Relaxed point defects in ZnWN2 (P63/mmc)

Each is one defect in a periodic cell, named by the atoms that it adds and removes. Nearby atoms may have rearranged, and its site needn't be the most stable one. Unless it was free, the lattice is the bulk crystal's, which may come from another functional.

One interstitial W atom (N48W25Zn24, charge +1, atomic moments summing to 0.9 μB), loosely relaxed in r2SCAN:
97
Lattice="8.7109 5.0293 0 0 10.0585 0 0 0 10.7675" pbc="T T T"
Zn 6.086 9.884 0.026
W 2.236 2.026 0.133
Zn 0.101 5.681 0.141
Zn 6.731 7.119 0.148
Zn 3.338 9.877 0.069
Zn 4.71 12.255 0.079
N 4.444 5.842 1.411
N 0.064 8.322 1.412
N 2.976 8.353 1.433
N 5.864 13.358 1.425
N 2.923 3.395 1.483
N 1.54 5.8 1.458
N 7.378 5.819 1.452
N 5.88 8.373 1.47
N 7.299 10.835 1.464
N 0.032 3.33 1.586
N 4.498 10.804 1.551
N 1.466 10.855 1.558
W 4.41 4.155 2.721
W 0.063 6.675 2.745
W 2.967 6.668 2.715
W 5.867 6.662 2.746
W 1.506 9.182 2.736
W 7.321 14.21 2.711
W 0.049 1.636 2.797
W 1.506 4.169 2.787
W 4.43 9.166 2.768
W 7.313 9.187 2.792
W 2.966 11.688 2.775
W 5.886 11.697 2.763
N 2.985 3.322 4.047
N 4.408 5.83 4.011
N 7.297 5.802 4.034
N 1.524 5.865 4.035
N 0.051 8.349 4.009
N 2.951 8.33 4.02
N 5.872 13.396 4.013
N 0.05 3.324 4.088
N 5.85 8.322 4.057
N 1.515 10.833 4.064
N 4.431 10.856 4.06
N 7.327 10.888 4.052
Zn 1.478 2.502 5.387
Zn 0.021 5.042 5.389
Zn 2.93 5.027 5.386
Zn 5.822 5.012 5.391
Zn 1.475 7.538 5.391
Zn 4.363 7.519 5.395
Zn 7.261 7.519 5.392
Zn 0.011 10.036 5.392
Zn 2.925 10.033 5.399
Zn 5.828 10.046 5.398
Zn 4.387 12.572 5.392
Zn 7.279 12.578 5.394
N 2.885 1.692 6.703
N 1.438 4.232 6.718
N 8.672 6.7 6.724
N 1.423 9.22 6.749
N 4.332 9.208 6.74
N 7.228 9.242 6.724
N 5.807 11.768 6.74
N 8.693 11.768 6.747
N 4.342 4.219 6.752
N 7.227 4.201 6.76
N 2.885 6.732 6.759
N 5.777 6.705 6.751
W 1.425 0.849 8.01
W 2.88 3.379 8.011
W 1.427 5.903 8.03
W 4.322 5.883 8.045
W 7.221 5.875 8.037
W 5.791 8.388 8.029
W 8.684 8.401 7.959
W 4.361 10.897 7.99
W 7.245 10.914 8.031
W 8.679 13.435 8.044
W 5.779 3.368 8.057
W 2.879 8.401 8.054
N 2.919 11.73 9.142
N 1.409 4.248 9.277
N 4.291 4.222 9.328
N 5.763 6.728 9.308
N 8.663 6.718 9.295
N 4.378 9.228 9.309
N 7.258 9.225 9.292
N 1.392 9.255 9.323
N 5.809 11.72 9.311
N 8.674 11.768 9.312
N 7.22 4.234 9.369
N 2.848 6.722 9.363
Zn 0.067 3.314 10.489
Zn 0.04 0.147 10.722
Zn 2.781 4.918 10.717
Zn 4.192 7.338 10.748
Zn 7.348 12.798 10.743
Zn 5.572 4.773 10.764
Zn 1.551 7.862 10.763

N in place of one Zn atom (N49W24Zn23, charge -1), loosely relaxed in r2SCAN:
96
Lattice="8.7109 5.0293 0 0 10.0585 0 0 0 10.7675" pbc="T T T"
Zn 1.339 2.385 0.046
Zn 4.282 2.488 0.009
Zn 2.75 5.091 0.004
Zn 7.326 7.213 0
Zn 4.284 7.593 0.011
Zn 5.773 9.976 0
Zn 2.674 10.07 0.009
Zn 5.569 5.024 0.114
Zn 7.207 12.533 0.098
N 1.479 0.882 1.449
N 0.007 3.371 1.407
N 2.912 3.384 1.393
N 1.436 5.889 1.397
N 4.352 5.905 1.418
N 2.895 8.404 1.386
N 5.802 8.39 1.415
N 4.363 10.913 1.393
N 7.258 10.897 1.4
N 5.807 13.407 1.412
N 8.686 13.384 1.446
N 7.238 5.968 1.565
W 0.007 1.7 2.728
W 2.917 1.699 2.707
W 1.461 4.211 2.697
W 4.357 4.21 2.705
W 7.264 4.226 2.694
W 2.892 6.728 2.689
W 1.439 9.242 2.682
W 4.35 9.243 2.694
W 7.258 9.229 2.701
W 5.807 11.743 2.704
W 8.71 11.742 2.711
W 5.802 6.745 2.752
N 1.467 0.855 4.012
N 0.017 3.376 4.016
N 2.918 3.377 4.003
N 5.811 3.368 3.997
N 1.463 5.883 3.999
N 4.34 5.889 4.014
N 7.265 5.896 4.043
N 0.004 8.398 3.996
N 2.891 8.402 3.985
N 5.795 8.417 4.022
N 4.36 10.911 4.004
N 7.258 10.902 4.004
Zn 0.023 0.014 5.372
Zn 1.491 2.523 5.377
Zn 0.02 5.029 5.364
Zn 2.929 5.041 5.377
Zn 5.839 5.038 5.381
Zn 7.285 7.547 5.392
Zn 1.475 7.552 5.354
Zn 4.357 7.559 5.367
Zn 2.928 10.073 5.368
Zn 5.836 10.06 5.375
Zn 4.377 12.581 5.367
Zn 7.277 12.578 5.35
N 0.057 6.665 6.731
N 1.516 9.233 6.741
N 5.838 11.699 6.742
N 7.312 14.242 6.722
N 0.036 1.668 6.8
N 1.515 4.184 6.765
N 4.396 4.191 6.757
N 2.963 6.698 6.76
N 5.873 6.694 6.808
N 4.395 9.216 6.764
N 7.301 9.199 6.758
N 2.941 11.734 6.776
W 0.067 3.369 8.045
W 0.092 8.337 7.988
W 2.951 8.374 8.05
W 5.833 13.365 8.007
W 2.958 3.353 8.075
W 7.317 5.848 8.132
W 1.509 5.859 8.057
W 4.407 5.867 8.073
W 5.835 8.389 8.058
W 1.497 10.9 8.079
W 4.395 10.882 8.067
W 7.302 10.879 8.05
N 7.343 14.062 9.175
N 0.095 1.793 9.302
N 0.051 6.69 9.336
N 5.804 6.795 9.335
N 1.518 9.186 9.3
N 7.302 9.218 9.347
N 5.86 11.723 9.349
N 1.503 4.195 9.351
N 4.438 4.174 9.351
N 2.955 6.692 9.354
N 4.388 9.219 9.353
N 2.955 11.723 9.366
N 7.371 4.898 10.14
Zn 1.227 7.761 10.748
Zn 8.645 9.996 10.763

N in place of one Zn atom (N49W24Zn23, charge -3), loosely relaxed in r2SCAN:
96
Lattice="8.7109 5.0293 0 0 10.0585 0 0 0 10.7675" pbc="T T T"
Zn 4.312 2.568 0.019
Zn 4.381 7.62 0.02
Zn 1.476 7.811 0.035
Zn 8.705 10.405 0.041
Zn 7.22 12.856 0.041
Zn 1.393 3.024 0.12
Zn 7.31 8.04 0.117
N 2.884 3.278 1.44
N 1.453 5.775 1.431
N 2.895 8.289 1.441
N 5.815 8.307 1.44
N 7.241 10.8 1.43
N 5.802 13.317 1.44
N 8.704 13.314 1.448
N 4.35 5.847 1.466
N 4.347 10.872 1.464
N 7.232 5.802 1.641
N 8.703 8.354 1.599
N 1.468 10.828 1.641
W 4.361 4.136 2.702
W 2.894 6.641 2.726
W 1.451 9.145 2.749
W 4.341 9.165 2.704
W 5.804 11.673 2.726
W 8.703 11.667 2.728
W 1.452 4.146 2.774
W 5.786 6.635 2.761
W 8.707 6.637 2.805
W 7.248 9.176 2.776
W 2.913 11.666 2.76
W 7.249 14.174 2.75
N 2.932 3.303 4.035
N 1.447 5.821 4.042
N 4.331 5.793 4.032
N 2.911 8.311 4.025
N 5.769 8.33 4.034
N 4.37 10.821 4.032
N 7.25 10.849 4.043
N 5.788 13.342 4.026
N 8.705 13.326 4.038
N 7.226 5.784 4.084
N 8.707 8.346 4.089
N 1.478 10.812 4.085
Zn 1.479 2.472 5.356
Zn 2.923 4.986 5.386
Zn 5.78 4.958 5.38
Zn 1.457 7.471 5.384
Zn 4.335 7.498 5.385
Zn 7.231 7.502 5.356
Zn 2.929 9.986 5.378
Zn 5.786 10.016 5.386
Zn 8.708 10.029 5.386
Zn 4.375 12.527 5.383
Zn 7.253 12.5 5.387
Zn 8.71 15.004 5.355
N 0.004 1.62 6.615
N 1.499 4.191 6.701
N 5.756 6.66 6.711
N 1.478 9.109 6.711
N 7.219 9.219 6.701
N 2.966 11.691 6.71
N 7.241 14.139 6.712
N 4.363 4.143 6.771
N 0.004 6.654 6.762
N 2.92 6.657 6.78
N 4.356 9.172 6.766
N 5.803 11.688 6.78
W 0.004 3.342 7.908
W 7.237 5.805 7.911
W 1.483 10.834 7.909
W 2.895 3.297 8.033
W 0.005 8.334 8.033
W 5.824 8.327 8.033
W 1.462 5.827 8.061
W 4.363 5.814 8.073
W 2.924 8.327 8.065
W 4.358 10.843 8.071
W 7.257 10.856 8.061
W 5.796 13.356 8.067
N 0.006 1.643 8.994
N 1.405 4.124 9.262
N 4.31 4.106 9.34
N 0.008 6.687 9.334
N 5.843 6.651 9.302
N 4.412 9.139 9.34
N 1.456 9.167 9.258
N 7.317 9.153 9.264
N 2.883 11.676 9.301
N 7.269 14.194 9.259
N 2.896 6.662 9.381
N 5.827 11.689 9.38
N 0.006 1.665 10.36
Zn 7.01 5.519 10.595
Zn 1.738 10.548 10.597
Zn 3.26 5.161 10.749
Zn 5.474 10.19 10.758

N in place of one Zn atom (N49W24Zn23, charge -2, atomic moments summing to 0.8 μB), loosely relaxed in r2SCAN:
96
Lattice="8.7109 5.0293 0 0 10.0585 0 0 0 10.7675" pbc="T T T"
Zn 1.327 2.381 0.038
Zn 2.671 10.07 0.001
Zn 5.557 5.012 0.112
Zn 7.203 12.545 0.086
N 1.482 0.883 1.446
N 0.006 3.376 1.41
N 2.915 3.385 1.393
N 1.438 5.891 1.399
N 4.356 5.903 1.422
N 2.904 8.404 1.383
N 5.806 8.395 1.418
N 4.367 10.917 1.394
N 7.26 10.906 1.404
N 5.808 13.405 1.423
N 8.691 13.387 1.448
N 7.241 5.964 1.567
W 0.008 1.7 2.727
W 2.917 1.701 2.707
W 1.461 4.21 2.698
W 4.36 4.21 2.711
W 7.269 4.227 2.698
W 0.003 6.716 2.713
W 2.895 6.731 2.689
W 1.443 9.243 2.683
W 4.353 9.243 2.694
W 7.261 9.231 2.702
W 5.81 11.747 2.708
W 5.806 6.746 2.753
N 1.468 0.853 4.012
N 0.015 3.379 4.017
N 2.917 3.376 4.003
N 5.815 3.372 4.005
N 1.466 5.885 4.001
N 4.341 5.89 4.016
N 7.267 5.897 4.043
N 0.008 8.402 4.001
N 2.893 8.403 3.985
N 5.799 8.421 4.023
N 4.359 10.913 4.007
N 7.261 10.906 4.005
Zn 0.018 0.02 5.386
Zn 1.484 2.52 5.385
Zn 4.374 2.525 5.373
Zn 0.023 5.031 5.368
Zn 2.929 5.04 5.38
Zn 5.844 5.044 5.393
Zn 7.286 7.543 5.407
Zn 1.483 7.555 5.359
Zn 4.369 7.557 5.38
Zn 2.93 10.071 5.372
Zn 5.837 10.062 5.376
Zn 7.282 12.584 5.358
N 4.385 4.191 6.749
N 0.059 6.669 6.724
N 1.523 9.231 6.736
N 7.301 9.218 6.745
N 5.836 11.698 6.733
N 7.309 14.249 6.727
N 0.027 1.664 6.788
N 1.516 4.183 6.751
N 2.967 6.699 6.754
N 5.883 6.687 6.795
N 4.394 9.216 6.751
N 2.934 11.734 6.771
W 0.054 3.379 8.045
W 0.094 8.344 7.991
W 7.304 10.887 8.046
W 5.821 13.366 8.001
W 2.949 3.351 8.071
W 7.314 5.843 8.148
W 1.508 5.858 8.054
W 4.407 5.868 8.07
W 2.956 8.376 8.05
W 5.845 8.398 8.056
W 1.489 10.897 8.076
W 4.391 10.884 8.063
N 7.329 14.016 9.18
N 0.086 1.797 9.308
N 4.43 4.169 9.345
N 0.058 6.683 9.333
N 5.808 6.807 9.344
N 1.518 9.184 9.303
N 7.301 9.233 9.341
N 5.855 11.719 9.347
N 1.502 4.195 9.355
N 2.958 6.69 9.356
N 4.392 9.224 9.352
N 2.952 11.723 9.367
N 7.348 4.882 10.163
Zn 1.213 7.767 10.744
Zn 4.284 2.484 10.766
Zn 2.743 5.093 10.766
Zn 7.331 7.154 10.751
Zn 4.299 7.587 10.762
Zn 5.778 9.969 10.762
Zn 8.641 9.991 10.759

N in place of one W atom (N49W23Zn24, charge -1), loosely relaxed in r2SCAN:
96
Lattice="8.7109 5.0293 0 0 10.0585 0 0 0 10.7675" pbc="T T T"
Zn 2.824 4.979 0.004
Zn 1.479 7.583 0.003
Zn 5.848 10.05 0.009
Zn 4.288 12.528 0.007
Zn 0.054 0.064 0.117
Zn 7.333 7.572 0.056
Zn 1.333 2.442 0.226
N 0.028 3.58 1.301
N 2.893 3.326 1.414
N 5.814 3.376 1.379
N 4.345 5.832 1.377
N 1.488 5.916 1.411
N 2.967 8.349 1.396
N 0.022 8.384 1.386
N 5.86 8.356 1.392
N 1.599 10.81 1.354
N 4.433 10.88 1.402
N 7.258 10.922 1.414
N 7.33 5.913 1.534
W 1.425 4.234 2.69
W 4.336 4.168 2.69
W 5.739 6.644 2.689
W 0.014 6.73 2.69
W 2.924 6.711 2.691
N 7.806 6.728 2.691
W 1.503 9.219 2.69
W 4.409 9.197 2.689
W 7.333 9.22 2.69
W 2.928 11.648 2.69
W 5.833 11.747 2.69
W 7.281 14.196 2.689
N 7.329 5.911 3.847
N 2.894 3.323 3.967
N 5.816 3.373 4.001
N 4.348 5.831 4.003
N 1.491 5.915 3.97
N 2.97 8.348 3.983
N 0.024 8.384 3.994
N 5.861 8.354 3.986
N 1.6 10.81 4.025
N 4.436 10.878 3.976
N 7.26 10.92 3.965
N 0.029 3.582 4.082
Zn 1.338 2.446 5.157
Zn 0.059 0.064 5.264
Zn 7.341 7.573 5.321
Zn 2.831 4.98 5.375
Zn 5.714 4.982 5.436
Zn 0.014 5.085 5.417
Zn 4.385 7.54 5.386
Zn 1.48 7.584 5.376
Zn 5.848 10.048 5.369
Zn 2.928 10.06 5.392
Zn 4.295 12.531 5.372
Zn 7.262 12.6 5.388
N 2.886 1.673 6.782
N 1.444 4.179 6.785
N 4.323 4.174 6.776
N 7.242 4.202 6.76
N 2.885 6.696 6.771
N 5.797 6.688 6.763
N 8.693 6.696 6.775
N 1.425 9.208 6.783
N 4.333 9.217 6.772
N 7.223 9.207 6.785
N 5.789 11.733 6.771
N 8.689 11.728 6.773
W 1.436 0.834 8.075
W 2.875 3.337 8.073
W 5.788 3.346 8.074
W 1.438 5.858 8.073
W 4.334 5.858 8.073
W 7.248 5.863 8.073
W 2.884 8.372 8.073
W 5.79 8.368 8.073
W 8.7 8.375 8.073
W 4.339 10.892 8.074
W 7.234 10.887 8.074
W 8.69 13.415 8.074
N 2.886 1.674 9.368
N 1.443 4.18 9.36
N 4.323 4.173 9.369
N 7.243 4.204 9.387
N 2.885 6.694 9.375
N 5.798 6.688 9.382
N 8.694 6.696 9.374
N 1.424 9.207 9.366
N 4.334 9.215 9.376
N 7.225 9.207 9.359
N 5.791 11.734 9.378
N 8.692 11.726 9.373
Zn 5.705 4.978 10.709
Zn 0.012 5.083 10.733
Zn 4.383 7.54 10.761
Zn 2.926 10.057 10.756
Zn 7.26 12.601 10.76

N in place of one W atom (N49W23Zn24, charge -3), loosely relaxed in r2SCAN:
96
Lattice="8.7109 5.0293 0 0 10.0585 0 0 0 10.7675" pbc="T T T"
Zn 4.271 2.472 0
Zn 2.822 4.981 -0.001
Zn 4.417 7.528 0.03
Zn 1.489 7.583 0.021
Zn 7.325 7.619 0.028
Zn 0.088 10.089 0.034
Zn 5.858 10.08 0.023
Zn 7.272 12.638 0.03
Zn 1.298 2.419 0.329
N 7.134 5.799 1.285
N 8.699 8.596 1.314
N 1.643 10.768 1.308
N 2.926 3.366 1.374
N 5.804 3.366 1.399
N 1.475 5.932 1.384
N 4.364 5.86 1.4
N 2.988 8.348 1.397
N 5.908 8.365 1.418
N 0.032 8.482 1.424
N 4.427 10.889 1.39
N 7.274 10.985 1.403
N 7.949 6.265 2.328
W 1.462 4.211 2.685
W 4.343 4.186 2.693
W 7.196 4.266 2.726
W 5.841 6.618 2.726
W 2.914 6.711 2.679
W 0.022 6.779 2.689
W 4.432 9.204 2.687
W 1.558 9.254 2.688
W 7.346 9.289 2.688
W 2.929 11.735 2.684
W 5.82 11.747 2.681
N 2.925 3.364 4.001
N 1.475 5.927 3.98
N 4.311 5.876 3.96
N 2.993 8.345 3.973
N 0.06 8.449 3.976
N 5.897 8.403 3.976
N 8.709 8.569 4.049
N 4.426 10.883 3.976
N 7.276 10.985 3.972
N 5.793 13.371 3.966
N 1.628 10.785 4.057
N 6.918 5.674 4.318
Zn 1.345 2.444 5.099
Zn 8.693 5.169 5.175
Zn 7.369 7.46 5.183
Zn 2.815 5.008 5.369
Zn 4.438 7.51 5.365
Zn 1.465 7.606 5.371
Zn 2.924 10.033 5.406
Zn 5.872 10.042 5.368
Zn 8.703 10.079 5.4
Zn 4.293 12.502 5.368
Zn 7.275 12.666 5.37
Zn 5.658 4.943 5.54
N 2.888 1.684 6.785
N 1.445 4.186 6.785
N 4.327 4.182 6.792
N 2.894 6.702 6.775
N 5.778 6.735 6.817
N 8.698 6.705 6.793
N 1.429 9.204 6.791
N 4.335 9.219 6.772
N 7.229 9.22 6.789
N 5.792 11.738 6.775
N 8.694 11.728 6.769
N 7.266 14.221 6.818
W 1.438 0.84 8.074
W 2.874 3.342 8.078
W 1.442 5.864 8.077
W 4.335 5.874 8.091
W 7.247 5.867 8.08
W 2.889 8.374 8.08
W 5.794 8.38 8.083
W 8.701 8.38 8.073
W 4.342 10.899 8.076
W 7.24 10.896 8.08
W 5.797 13.397 8.091
W 8.697 13.408 8.084
N 2.886 1.679 9.361
N 1.441 4.183 9.36
N 4.328 4.18 9.38
N 7.25 4.186 9.391
N 2.893 6.699 9.389
N 5.796 6.707 9.39
N 8.698 6.702 9.382
N 1.434 9.2 9.37
N 4.341 9.219 9.389
N 7.231 9.225 9.368
N 5.791 11.735 9.388
N 8.697 11.73 9.391
Zn 5.702 4.975 10.705
Zn 2.963 10.053 10.745
Zn 0.028 5.081 10.752

N in place of one W atom (N49W23Zn24, charge -5), loosely relaxed in r2SCAN:
96
Lattice="8.7109 5.0293 0 0 10.0585 0 0 0 10.7675" pbc="T T T"
Zn 4.297 2.494 0.005
Zn 2.834 4.975 0.009
Zn 5.766 5.043 0
Zn 4.397 7.528 0.028
Zn 1.491 7.628 0.028
Zn 7.356 7.625 0.047
Zn 5.849 10.049 0.02
Zn 7.262 12.625 0.029
Zn 0.021 0.104 0.181
Zn 1.315 2.42 0.313
N 0.065 3.686 1.151
N 1.619 10.775 1.294
N 2.944 3.35 1.381
N 5.82 3.385 1.364
N 4.368 5.843 1.392
N 1.499 5.939 1.375
N 0.003 8.394 1.394
N 2.946 8.354 1.401
N 5.806 8.358 1.355
N 4.399 10.878 1.377
N 7.253 10.918 1.383
N 7.309 5.995 1.531
N 7.746 6.985 2.513
W 7.355 9.185 2.615
W 1.476 4.222 2.667
W 4.357 4.169 2.695
W 0.007 6.714 2.681
W 2.914 6.709 2.686
W 1.473 9.209 2.703
W 4.394 9.193 2.683
W 2.923 11.712 2.683
W 5.819 11.723 2.665
W 5.787 6.609 2.767
W 7.261 14.218 2.757
N 7.251 10.898 3.939
N 2.929 3.341 3.983
N 4.28 5.839 4.003
N 1.474 5.914 3.98
N 0.024 8.332 4.011
N 2.96 8.344 3.989
N 5.844 8.374 3.998
N 4.425 10.867 3.965
N 5.784 13.314 3.983
N 0.024 3.609 4.09
N 1.651 10.78 4.101
N 6.949 5.616 4.287
Zn 0.005 0.141 5.095
Zn 1.329 2.447 5.075
Zn 7.4 7.429 5.115
Zn 5.889 10.007 5.336
Zn 2.814 4.988 5.353
Zn 4.435 7.495 5.369
Zn 1.473 7.598 5.372
Zn 2.941 10.017 5.412
Zn 8.69 10.117 5.409
Zn 4.295 12.48 5.356
Zn 7.254 12.647 5.376
Zn 5.684 4.92 5.526
N 2.903 1.683 6.785
N 1.469 4.178 6.773
N 4.351 4.177 6.795
N 2.9 6.698 6.777
N 5.781 6.719 6.808
N 8.701 6.697 6.784
N 1.422 9.195 6.79
N 4.336 9.219 6.771
N 7.227 9.209 6.785
N 5.8 11.73 6.785
N 8.693 11.719 6.772
N 7.265 14.207 6.83
W 1.436 0.833 8.066
W 2.891 3.339 8.07
W 1.452 5.854 8.066
W 4.343 5.865 8.093
W 7.257 5.862 8.071
W 2.889 8.373 8.077
W 5.794 8.371 8.074
W 8.708 8.369 8.058
W 4.344 10.894 8.078
W 7.243 10.884 8.076
W 5.802 13.395 8.108
W 8.701 13.41 8.092
N 1.469 4.172 9.336
N 8.702 6.696 9.349
N 2.892 1.683 9.359
N 4.339 4.183 9.39
N 7.261 4.206 9.416
N 2.894 6.698 9.386
N 5.805 6.696 9.387
N 1.433 9.204 9.367
N 4.335 9.216 9.377
N 7.229 9.2 9.351
N 5.801 11.718 9.394
N 8.7 11.727 9.373
Zn 0.055 5.165 10.675
Zn 2.942 10.064 10.744

N in place of one W atom (N49W23Zn24, charge -7), loosely relaxed in r2SCAN:
96
Lattice="8.7109 5.0293 0 0 10.0585 0 0 0 10.7675" pbc="T T T"
Zn 2.792 4.99 0.041
Zn 4.464 7.495 0.01
Zn 1.484 7.621 0.023
Zn 5.903 9.988 0.01
Zn 4.301 12.504 0.025
Zn 7.234 12.687 0.041
Zn 1.326 2.455 0.247
Zn 8.697 5.163 0.245
Zn 7.491 7.41 0.563
N 0.133 3.761 1.169
N 6.973 5.548 1.17
N 5.752 8.413 1.321
N 1.606 10.806 1.285
N 2.934 3.352 1.389
N 4.308 5.854 1.392
N 1.511 5.967 1.395
N 0.014 8.353 1.388
N 2.933 8.377 1.398
N 4.374 10.872 1.398
N 7.243 10.944 1.39
N 5.749 13.31 1.394
W 4.344 4.167 2.691
W 1.497 4.259 2.692
W 5.843 6.607 2.687
W 0.014 6.726 2.69
W 2.922 6.732 2.69
N 7.641 7.325 2.681
W 1.452 9.229 2.693
W 4.377 9.205 2.689
W 7.365 9.24 2.687
W 2.895 11.725 2.693
W 5.792 11.706 2.691
W 7.222 14.175 2.692
N 2.935 3.353 3.994
N 4.313 5.852 3.986
N 1.513 5.963 3.987
N 0.015 8.351 3.995
N 2.939 8.372 3.985
N 5.759 8.41 4.045
N 4.381 10.868 3.986
N 7.249 10.94 3.987
N 5.754 13.31 3.988
N 1.609 10.804 4.103
N 0.136 3.753 4.209
N 6.981 5.55 4.208
Zn 7.504 7.403 4.795
Zn 1.336 2.457 5.148
Zn 8.702 5.158 5.146
Zn 2.801 4.992 5.342
Zn 7.239 12.682 5.343
Zn 4.47 7.496 5.361
Zn 1.485 7.617 5.359
Zn 2.949 10.031 5.389
Zn 5.905 9.985 5.361
Zn 4.308 12.507 5.358
Zn 5.682 4.991 5.489
Zn 8.681 10.188 5.488
N 0.029 1.661 6.799
N 1.514 4.168 6.796
N 4.382 4.17 6.776
N 0.032 6.695 6.775
N 2.935 6.696 6.766
N 5.815 6.708 6.8
N 1.464 9.197 6.785
N 4.361 9.218 6.771
N 7.264 9.215 6.8
N 2.933 11.738 6.784
N 5.833 11.717 6.766
N 7.311 14.211 6.797
W 0.021 3.333 8.073
W 2.928 3.337 8.074
W 1.495 5.85 8.073
W 4.378 5.862 8.074
W 7.288 5.864 8.074
W 0.027 8.371 8.074
W 2.923 8.37 8.072
W 5.835 8.37 8.071
W 1.469 10.89 8.074
W 4.379 10.886 8.072
W 7.274 10.882 8.073
W 5.846 13.385 8.074
N 0.029 1.662 9.347
N 5.819 6.708 9.346
N 7.265 9.211 9.345
N 1.516 4.167 9.351
N 4.381 4.169 9.37
N 0.033 6.696 9.37
N 2.937 6.696 9.381
N 1.467 9.195 9.362
N 4.361 9.218 9.37
N 2.936 11.736 9.362
N 5.833 11.714 9.38
N 7.315 14.21 9.351
Zn 5.674 4.988 10.659
Zn 8.679 10.193 10.656
Zn 2.944 10.033 10.761

N in place of one W atom (N49W23Zn24, charge -2, atomic moments summing to 0.9 μB), loosely relaxed in r2SCAN:
96
Lattice="8.7109 5.0293 0 0 10.0585 0 0 0 10.7675" pbc="T T T"
Zn 4.268 2.477 -0.001
Zn 4.413 7.522 0.024
Zn 1.491 7.582 0.011
Zn 7.318 7.621 0.018
Zn 0.093 10.078 0.02
Zn 5.859 10.078 0.014
Zn 7.267 12.637 0.024
Zn 1.291 2.417 0.285
N 7.145 5.806 1.294
N 8.71 8.611 1.311
N 1.659 10.776 1.308
N 2.888 3.346 1.397
N 5.796 3.368 1.4
N 1.476 5.937 1.395
N 4.361 5.853 1.4
N 2.983 8.353 1.399
N 5.909 8.359 1.419
N 0.03 8.487 1.423
N 4.432 10.885 1.396
N 7.274 10.979 1.405
N 7.959 6.269 2.328
W 1.423 4.243 2.686
W 4.331 4.18 2.694
W 7.194 4.265 2.732
W 5.837 6.616 2.732
W 2.922 6.717 2.679
W 0.019 6.787 2.688
W 1.548 9.248 2.687
W 4.437 9.198 2.686
W 7.332 9.287 2.687
W 2.939 11.684 2.687
W 5.826 11.748 2.681
N 2.888 3.344 3.977
N 0.012 3.552 4.049
N 1.476 5.934 3.968
N 4.306 5.869 3.961
N 2.989 8.352 3.971
N 5.9 8.399 3.977
N 0.062 8.452 3.977
N 4.43 10.881 3.968
N 7.278 10.978 3.968
N 5.785 13.37 3.966
N 1.639 10.799 4.053
N 6.924 5.675 4.316
Zn 1.346 2.448 5.162
Zn 8.696 5.163 5.192
Zn 7.37 7.462 5.191
Zn 2.817 5.007 5.369
Zn 4.436 7.505 5.373
Zn 1.464 7.605 5.38
Zn 2.921 10.026 5.414
Zn 5.868 10.039 5.378
Zn 8.695 10.084 5.412
Zn 4.294 12.507 5.37
Zn 7.268 12.666 5.377
Zn 5.663 4.947 5.544
N 2.89 1.686 6.782
N 1.448 4.186 6.781
N 4.326 4.181 6.789
N 2.896 6.703 6.772
N 5.781 6.734 6.818
N 8.701 6.707 6.794
N 1.431 9.208 6.79
N 4.34 9.221 6.771
N 7.233 9.22 6.789
N 5.794 11.738 6.774
N 8.696 11.731 6.768
N 7.267 14.224 6.819
W 1.441 0.84 8.074
W 2.878 3.344 8.077
W 1.444 5.864 8.074
W 4.335 5.873 8.09
W 7.251 5.868 8.08
W 2.892 8.376 8.078
W 5.797 8.381 8.082
W 8.702 8.382 8.073
W 4.343 10.901 8.075
W 7.243 10.898 8.079
W 5.796 13.398 8.091
W 8.7 13.41 8.083
N 2.889 1.681 9.361
N 1.444 4.186 9.36
N 4.325 4.178 9.381
N 7.251 4.188 9.39
N 2.893 6.7 9.387
N 5.797 6.706 9.388
N 8.701 6.704 9.383
N 1.438 9.203 9.369
N 4.345 9.219 9.388
N 7.234 9.226 9.368
N 5.794 11.735 9.39
N 8.702 11.733 9.389
Zn 5.706 4.974 10.699
Zn 0.025 5.085 10.735
Zn 2.967 10.05 10.734
Zn 2.824 4.975 10.766
